Relaxed structures: Fm-3m Pt(100) on Pnma TiB(001)

5 cells of Pt(100) on 2 of TiB(001), with [031] along [010]; the film is strained by −2.0% and −2.1% in the plane and +3.1% along its normal. The learned potential PET-MAD placed the film on the substrate, for up to three pairs of terminations. DFT then relaxed up to 6 Å on each side of the interface, with the rest of the substrate held and the rest of the film rigid, and the same atoms of each slab alone.

The interface (B24Pt30Ti24), relaxed in r2SCAN+rVV10:
78
Lattice="6.0944 0 0 0 6.1006 0 0 0 38.4" pbc="T T F"
Ti 2.283 4.271 7.079
Ti 5.33 4.271 7.079
B 0.761 5.835 7.357
B 3.808 5.835 7.357
B 2.284 0.202 8.031
B 5.332 0.202 8.031
Ti 0.761 1.95 8.19
Ti 3.808 1.95 8.19
Ti 0.76 4.994 9.406
Ti 3.807 4.994 9.406
B 2.284 3.222 9.451
B 5.331 3.222 9.451
B 0.761 2.857 10.359
B 3.808 2.857 10.359
Ti 2.285 1.078 10.471
Ti 5.332 1.078 10.471
Ti 2.286 4.133 11.636
Ti 5.333 4.133 11.636
B 0.762 5.918 11.743
B 3.81 5.918 11.743
B 2.285 0.184 12.643
B 5.333 0.184 12.643
Ti 0.762 1.967 12.744
Ti 3.809 1.967 12.744
Ti 0.762 5.018 13.907
Ti 3.809 5.018 13.907
B 2.285 3.234 14.009
B 5.333 3.234 14.009
B 0.763 2.868 14.912
B 3.807 2.866 14.911
Ti 2.285 1.083 15.026
Ti 5.33 1.082 15.024
Ti 2.284 4.147 16.185
Ti 5.335 4.148 16.171
B 0.763 5.907 16.314
B 3.808 5.913 16.293
B 2.282 0.161 17.21
B 5.335 0.176 17.199
Ti 0.739 1.968 17.258
Ti 3.817 1.967 17.27
B 2.278 3.246 18.436
B 5.313 3.246 18.439
Ti 3.839 5.016 18.477
Ti 0.734 5.026 18.561
B 0.736 2.884 19.278
Ti 2.258 1.167 19.445
B 3.8 2.853 19.359
Ti 5.362 1.144 19.542
Pt 2.419 4.072 20.572
Pt 4.777 5.232 20.969
Pt 1.084 0.216 21.324
Pt 0.071 2.916 21.301
Pt 3.713 1.675 21.386
Pt 3.03 5.837 23.233
Pt 1.82 2.208 23.324
Pt 4.255 3.483 23.297
Pt 5.474 0.973 23.36
Pt 0.6 4.622 23.359
Pt 1.216 0.361 25.336
Pt 3.632 1.591 25.313
Pt 2.434 4.031 25.314
Pt 4.847 5.257 25.329
Pt 6.076 2.809 25.351
Pt 5.468 0.979 27.336
Pt 1.812 2.199 27.336
Pt 4.25 3.419 27.336
Pt 0.593 4.639 27.336
Pt 3.031 5.859 27.336
Pt 1.201 0.367 29.356
Pt 3.639 1.587 29.356
Pt 6.077 2.807 29.356
Pt 2.42 4.027 29.356
Pt 4.858 5.247 29.356
Pt 5.465 0.978 31.327
Pt 1.809 2.198 31.327
Pt 4.246 3.418 31.327
Pt 0.59 4.638 31.327
Pt 3.027 5.858 31.327

The strained slab of Fm-3m Pt(100) alone (Pt30), relaxed in r2SCAN+rVV10:
30
Lattice="6.0944 0 0 0 6.1006 0 0 0 23.04" pbc="T T F"
Pt 1.195 0.338 6.538
Pt 3.633 1.559 6.538
Pt 6.071 2.779 6.538
Pt 2.414 3.999 6.538
Pt 4.852 5.219 6.538
Pt 5.462 0.948 8.503
Pt 1.806 2.168 8.503
Pt 4.243 3.389 8.503
Pt 0.587 4.609 8.503
Pt 3.024 5.829 8.503
Pt 1.198 0.338 10.509
Pt 3.635 1.558 10.509
Pt 6.073 2.778 10.509
Pt 2.416 3.998 10.509
Pt 4.854 5.218 10.509
Pt 5.465 0.948 12.526
Pt 1.808 2.168 12.526
Pt 4.246 3.388 12.526
Pt 0.59 4.608 12.526
Pt 3.027 5.828 12.526
Pt 1.198 0.336 14.547
Pt 3.636 1.556 14.547
Pt 6.074 2.776 14.547
Pt 2.417 3.997 14.547
Pt 4.855 5.217 14.547
Pt 5.462 0.947 16.517
Pt 1.805 2.167 16.517
Pt 4.243 3.387 16.517
Pt 0.587 4.607 16.517
Pt 3.024 5.827 16.517

The interface (B24Pt30Ti24), relaxed in r2SCAN+rVV10:
78
Lattice="6.0944 0 0 0 6.1006 0 0 0 38.4" pbc="T T F"
Ti 2.284 1.151 7.033
Ti 5.332 1.151 7.033
B 0.76 2.709 7.165
B 3.807 2.709 7.165
Ti 2.285 4.114 8.022
Ti 5.332 4.114 8.022
B 0.761 5.915 8.279
B 3.808 5.915 8.279
B 2.284 0.15 9.133
B 5.332 0.15 9.133
Ti 0.76 1.946 9.297
Ti 3.808 1.946 9.297
Ti 0.761 4.99 10.403
Ti 3.808 4.99 10.403
B 2.284 3.22 10.534
B 5.332 3.22 10.534
B 0.76 2.865 11.44
B 3.808 2.865 11.44
Ti 2.285 1.068 11.543
Ti 5.332 1.068 11.543
Ti 2.285 4.133 12.688
Ti 5.333 4.133 12.688
B 0.762 5.917 12.789
B 3.809 5.917 12.789
B 2.285 0.184 13.7
B 5.333 0.184 13.7
Ti 0.762 1.967 13.801
Ti 3.809 1.967 13.801
Ti 0.771 5.019 14.975
Ti 3.809 5.019 14.976
B 2.29 3.235 15.074
B 5.338 3.232 15.06
Ti 5.342 1.096 16.048
B 0.768 2.861 15.973
B 3.818 2.86 15.973
Ti 2.293 1.102 16.055
Ti 5.344 4.094 17.246
Ti 2.297 4.072 17.28
B 0.771 5.903 17.298
B 3.825 5.902 17.303
B 2.298 0.145 18.146
B 5.348 0.165 18.151
Ti 0.756 1.931 18.409
Ti 3.844 1.929 18.39
B 5.344 3.359 19.382
Ti 3.829 5.042 19.474
Ti 0.792 5.052 19.468
B 2.314 3.201 19.677
Pt 2.337 0.985 20.264
Pt 5.368 0.699 20.427
Pt 0.598 3.011 20.994
Pt 4.014 2.971 21.039
Pt 2.311 4.867 21.563
Pt 3.106 0.769 23.022
Pt 5.498 1.925 23.124
Pt 0.548 5.678 23.247
Pt 4.353 4.404 23.315
Pt 1.857 3.073 23.383
Pt 4.886 0.112 25.248
Pt 1.235 1.296 25.27
Pt 3.687 2.497 25.268
Pt 0.011 3.748 25.277
Pt 2.464 4.998 25.261
Pt 3.066 0.692 27.279
Pt 5.504 1.912 27.279
Pt 1.847 3.132 27.279
Pt 4.285 4.352 27.279
Pt 0.628 5.572 27.279
Pt 4.894 0.08 29.3
Pt 1.237 1.301 29.3
Pt 3.675 2.521 29.3
Pt 0.018 3.741 29.3
Pt 2.456 4.961 29.3
Pt 3.063 0.691 31.27
Pt 5.501 1.911 31.27
Pt 1.844 3.131 31.27
Pt 4.282 4.351 31.27
Pt 0.625 5.572 31.27

The interface (B24Pt30Ti24), relaxed in r2SCAN+rVV10:
78
Lattice="6.0944 0 0 0 6.1006 0 0 0 38.4" pbc="T T F"
Ti 2.28 1.105 6.943
Ti 5.327 1.105 6.943
Ti 2.283 4.132 7.951
Ti 5.33 4.132 7.951
B 0.757 5.927 8.051
B 3.805 5.927 8.051
B 2.283 0.151 8.987
B 5.33 0.151 8.987
Ti 0.761 1.974 9.076
Ti 3.808 1.974 9.076
Ti 0.76 4.988 10.21
Ti 3.807 4.988 10.21
B 2.284 3.221 10.361
B 5.331 3.221 10.361
B 0.76 2.857 11.262
B 3.807 2.857 11.262
Ti 2.285 1.068 11.351
Ti 5.332 1.068 11.351
Ti 2.285 4.133 12.502
Ti 5.333 4.133 12.502
B 0.762 5.917 12.603
B 3.809 5.917 12.603
B 2.285 0.184 13.514
B 5.333 0.184 13.514
Ti 0.762 1.967 13.615
Ti 3.809 1.967 13.615
Ti 0.75 5.021 14.782
Ti 3.82 5.015 14.778
B 2.284 3.235 14.87
B 5.333 3.232 14.89
B 0.759 2.873 15.792
B 3.809 2.866 15.791
Ti 2.278 1.097 15.863
Ti 5.337 1.095 15.889
Ti 2.287 4.146 17.017
Ti 5.328 4.112 17.097
B 0.759 5.926 17.124
B 3.81 5.913 17.124
B 2.288 0.166 17.934
B 5.319 0.186 18.038
Ti 3.775 1.935 18.178
Ti 0.779 1.938 18.275
B 2.258 3.408 19.091
Ti 3.799 5.076 19.341
Ti 0.775 5.178 19.349
B 5.178 3.125 19.472
B 5.318 0.997 19.664
B 1.309 3.156 20.459
Pt 3.335 2.588 20.832
Pt 0.86 1.253 21.16
Pt 4.476 0.211 21.441
Pt 5.673 3.831 21.405
Pt 2.13 5.01 21.514
Pt 2.66 0.858 23.374
Pt 5.081 2.058 23.456
Pt 1.434 3.225 23.471
Pt 3.909 4.465 23.5
Pt 0.227 5.729 23.476
Pt 4.481 0.234 25.472
Pt 0.839 1.443 25.466
Pt 3.266 2.658 25.463
Pt 5.715 3.886 25.496
Pt 2.055 5.113 25.458
Pt 2.663 0.836 27.477
Pt 5.101 2.056 27.477
Pt 1.445 3.276 27.477
Pt 3.882 4.496 27.477
Pt 0.226 5.717 27.477
Pt 4.491 0.225 29.498
Pt 0.834 1.445 29.498
Pt 3.272 2.665 29.498
Pt 5.71 3.885 29.498
Pt 2.053 5.105 29.498
Pt 2.66 0.835 31.468
Pt 5.098 2.055 31.468
Pt 1.441 3.275 31.468
Pt 3.879 4.495 31.468
Pt 0.223 5.716 31.468
